Relaxed surfaces of Ru9Zn7Sb8 (Fm-3m)

Miller indices refer to the conventional cell with roughly a = 11.9 Å. A slab's termination, or an adsorbate's site, needn't be the most stable one. Unless it was free, the lattice is the bulk crystal's, which may come from another functional.

A (110) slab (18 Ru, 16 Sb and 14 Zn atoms), relaxed in RPBE with the first 24 atoms held:
48
Lattice="8.5484 0 0 0 12.0892 0 0 0 21.0333" pbc="T T F"
Zn 0 0 9.549
Zn 4.274 0 9.549
Ru 2.11 1.492 9.549
Ru 6.438 1.492 9.549
Sb 4.274 3.022 9.549
Sb 0 3.308 9.549
Ru 0 6.045 9.549
Zn 4.274 6.045 9.549
Sb 0 8.781 9.549
Sb 4.274 9.067 9.549
Ru 2.11 10.597 9.549
Ru 6.438 10.597 9.549
Sb 1.935 6.045 11.484
Sb 6.613 6.045 11.484
Ru 0 1.492 11.659
Zn 2.137 3.022 11.686
Zn 6.411 3.022 11.686
Ru 4.274 4.553 11.713
Ru 4.274 7.537 11.713
Zn 2.137 9.067 11.686
Zn 6.411 9.067 11.686
Ru 0 10.597 11.659
Sb 2.339 0 11.888
Sb 6.209 0 11.888
Sb 2.146 0 7.223
Sb 6.403 0 7.223
Zn 2.101 3.133 7.323
Zn 6.448 3.133 7.323
Zn 2.101 8.957 7.323
Zn 6.448 8.957 7.323
Ru 0 1.575 7.515
Ru 4.274 4.597 7.477
Ru 4.274 7.493 7.477
Ru 0 10.514 7.515
Sb 2.025 6.045 7.672
Sb 6.523 6.045 7.672
Ru 4.274 0 13.587
Ru 2.18 4.608 13.721
Ru 6.369 4.608 13.721
Ru 2.18 7.481 13.721
Ru 6.369 7.481 13.721
Zn 0 0 13.77
Sb 4.274 2.767 13.761
Sb 0 3.127 13.846
Sb 0 8.963 13.846
Sb 4.274 9.323 13.761
Zn 0 6.045 14.139
Zn 4.274 6.045 14.24

A (110) slab (18 Ru, 16 Sb and 14 Zn atoms), relaxed in RPBE with the first 24 atoms held:
48
Lattice="8.5484 0 0 0 12.0892 0 0 0 21.0333" pbc="T T F"
Zn 4.274 6.045 5.543
Zn 0 6.045 5.645
Sb 0 3.127 5.937
Sb 0 8.963 5.937
Zn 0 0 6.013
Sb 4.274 2.767 6.023
Sb 4.274 9.323 6.023
Ru 2.18 4.608 6.062
Ru 6.369 4.608 6.062
Ru 2.18 7.481 6.062
Ru 6.369 7.481 6.062
Ru 4.274 0 6.197
Sb 2.339 0 7.895
Sb 6.209 0 7.895
Ru 0 1.492 8.124
Zn 2.137 3.022 8.097
Zn 6.411 3.022 8.097
Ru 4.274 4.553 8.07
Ru 4.274 7.537 8.07
Zn 2.137 9.067 8.097
Zn 6.411 9.067 8.097
Ru 0 10.597 8.124
Sb 1.935 6.045 8.299
Sb 6.613 6.045 8.299
Ru 2.124 1.51 10.224
Ru 6.424 1.51 10.224
Sb 4.274 3.032 10.197
Zn 4.274 6.045 10.165
Sb 4.274 9.057 10.197
Ru 2.124 10.579 10.224
Ru 6.424 10.579 10.224
Zn 0 0 10.254
Sb 0 3.31 10.264
Ru 0 6.045 10.275
Sb 0 8.779 10.264
Zn 4.274 0 10.403
Sb 2.035 6.045 12.094
Sb 6.513 6.045 12.094
Ru 0 1.574 12.279
Ru 4.274 4.6 12.27
Ru 4.274 7.489 12.27
Ru 0 10.515 12.279
Zn 2.107 3.133 12.467
Zn 6.442 3.133 12.467
Zn 2.107 8.956 12.467
Zn 6.442 8.956 12.467
Sb 2.141 0 12.562
Sb 6.408 0 12.562

A (110) slab with S added as an adsorbate (18 Ru, 1 S, 16 Sb and 14 Zn atoms), relaxed in RPBE with the first 24 atoms held:
49
Lattice="8.5484 0 0 0 12.0892 0 0 0 21.0333" pbc="T T F"
Sb 2.146 0 5.973
Sb 6.403 0 5.973
Zn 2.101 3.133 6.073
Zn 6.448 3.133 6.073
Zn 2.101 8.957 6.073
Zn 6.448 8.957 6.073
Ru 4.274 4.597 6.227
Ru 4.274 7.493 6.227
Ru 0 1.575 6.265
Ru 0 10.514 6.265
Sb 2.025 6.045 6.422
Sb 6.523 6.045 6.422
Zn 0 0 8.299
Zn 4.274 0 8.299
Ru 2.11 1.492 8.299
Ru 6.438 1.492 8.299
Sb 4.274 3.022 8.299
Sb 0 3.308 8.299
Ru 0 6.045 8.299
Zn 4.274 6.045 8.299
Sb 0 8.781 8.299
Sb 4.274 9.067 8.299
Ru 2.11 10.597 8.299
Ru 6.438 10.597 8.299
Sb 1.964 6.045 10.288
Sb 6.629 6.045 10.263
Zn 6.377 2.992 10.43
Zn 6.377 9.098 10.43
Sb 2.344 0 10.531
Sb 6.189 0 10.532
Ru 8.546 1.528 10.469
Zn 2.162 3.008 10.462
Ru 4.258 4.578 10.469
Ru 4.258 7.511 10.469
Zn 2.162 9.081 10.462
Ru 8.546 10.561 10.469
Ru 4.26 0 12.26
Zn 8.536 0 12.479
Sb 4.294 2.745 12.498
Sb 0.023 3.227 12.546
Ru 6.348 4.559 12.463
Ru 6.348 7.53 12.463
Sb 0.023 8.863 12.546
Sb 4.294 9.344 12.498
Ru 2.27 4.594 12.583
Ru 2.27 7.496 12.583
Zn 4.37 6.045 13.012
Zn 8.079 6.045 13.629
S 1.711 6.045 14.325

A (110) slab with S added as an adsorbate (18 Ru, 1 S, 16 Sb and 14 Zn atoms), relaxed in RPBE with the first 24 atoms held:
49
Lattice="8.5484 0 0 0 12.0892 0 0 0 21.0333" pbc="T T F"
Sb 2.146 0 5.973
Sb 6.403 0 5.973
Zn 2.101 3.133 6.073
Zn 6.448 3.133 6.073
Zn 2.101 8.957 6.073
Zn 6.448 8.957 6.073
Ru 4.274 4.597 6.227
Ru 4.274 7.493 6.227
Ru 0 1.575 6.265
Ru 0 10.514 6.265
Sb 2.025 6.045 6.422
Sb 6.523 6.045 6.422
Zn 0 0 8.299
Zn 4.274 0 8.299
Ru 2.11 1.492 8.299
Ru 6.438 1.492 8.299
Sb 4.274 3.022 8.299
Sb 0 3.308 8.299
Ru 0 6.045 8.299
Zn 4.274 6.045 8.299
Sb 0 8.781 8.299
Sb 4.274 9.067 8.299
Ru 2.11 10.597 8.299
Ru 6.438 10.597 8.299
Sb 1.943 6.045 10.214
Sb 6.602 6.045 10.228
Sb 2.334 0 10.492
Ru 8.52 1.491 10.456
Zn 2.154 2.991 10.451
Zn 6.374 2.985 10.451
Ru 4.27 4.572 10.46
Ru 4.27 7.517 10.46
Zn 2.154 9.098 10.451
Zn 6.374 9.104 10.451
Ru 8.52 10.598 10.456
Sb 6.201 0 10.661
Ru 3.991 0 12.448
Sb 4.267 2.834 12.534
Sb 0.017 3.158 12.52
Ru 2.177 4.63 12.468
Ru 6.373 4.607 12.472
Ru 2.177 7.459 12.468
Ru 6.373 7.483 12.472
Sb 0.017 8.931 12.52
Sb 4.267 9.255 12.534
Zn 0.541 0 12.629
Zn 8.539 6.045 12.891
Zn 4.288 6.045 12.995
S 2.364 0 14.007

A (110) slab (18 Ru, 16 Sb and 14 Zn atoms), relaxed in RPBE with the first 24 atoms held:
48
Lattice="8.5484 0 0 0 12.0892 0 0 0 21.0333" pbc="T T F"
Sb 2.146 0 5.973
Sb 6.403 0 5.973
Zn 2.101 3.133 6.073
Zn 6.448 3.133 6.073
Zn 2.101 8.957 6.073
Zn 6.448 8.957 6.073
Ru 4.274 4.597 6.227
Ru 4.274 7.493 6.227
Ru 0 1.575 6.265
Ru 0 10.514 6.265
Sb 2.025 6.045 6.422
Sb 6.523 6.045 6.422
Zn 0 0 8.299
Zn 4.274 0 8.299
Ru 2.11 1.492 8.299
Ru 6.438 1.492 8.299
Sb 4.274 3.022 8.299
Sb 0 3.308 8.299
Ru 0 6.045 8.299
Zn 4.274 6.045 8.299
Sb 0 8.781 8.299
Sb 4.274 9.067 8.299
Ru 2.11 10.597 8.299
Ru 6.438 10.597 8.299
Sb 1.941 6.045 10.231
Sb 6.608 6.045 10.232
Sb 2.353 0 10.537
Sb 6.195 0 10.537
Ru 0 1.521 10.46
Zn 2.171 2.993 10.455
Zn 6.378 2.993 10.455
Ru 4.274 4.579 10.471
Ru 4.274 7.51 10.471
Zn 2.171 9.096 10.455
Zn 6.378 9.096 10.455
Ru 0 10.568 10.46
Ru 4.274 0 12.262
Zn 0 0 12.487
Sb 4.274 2.765 12.512
Ru 2.187 4.613 12.476
Ru 6.361 4.613 12.476
Ru 2.187 7.477 12.476
Ru 6.361 7.477 12.476
Sb 4.274 9.324 12.512
Sb 0 3.179 12.583
Sb 0 8.91 12.583
Zn 0 6.045 12.902
Zn 4.274 6.045 13.009
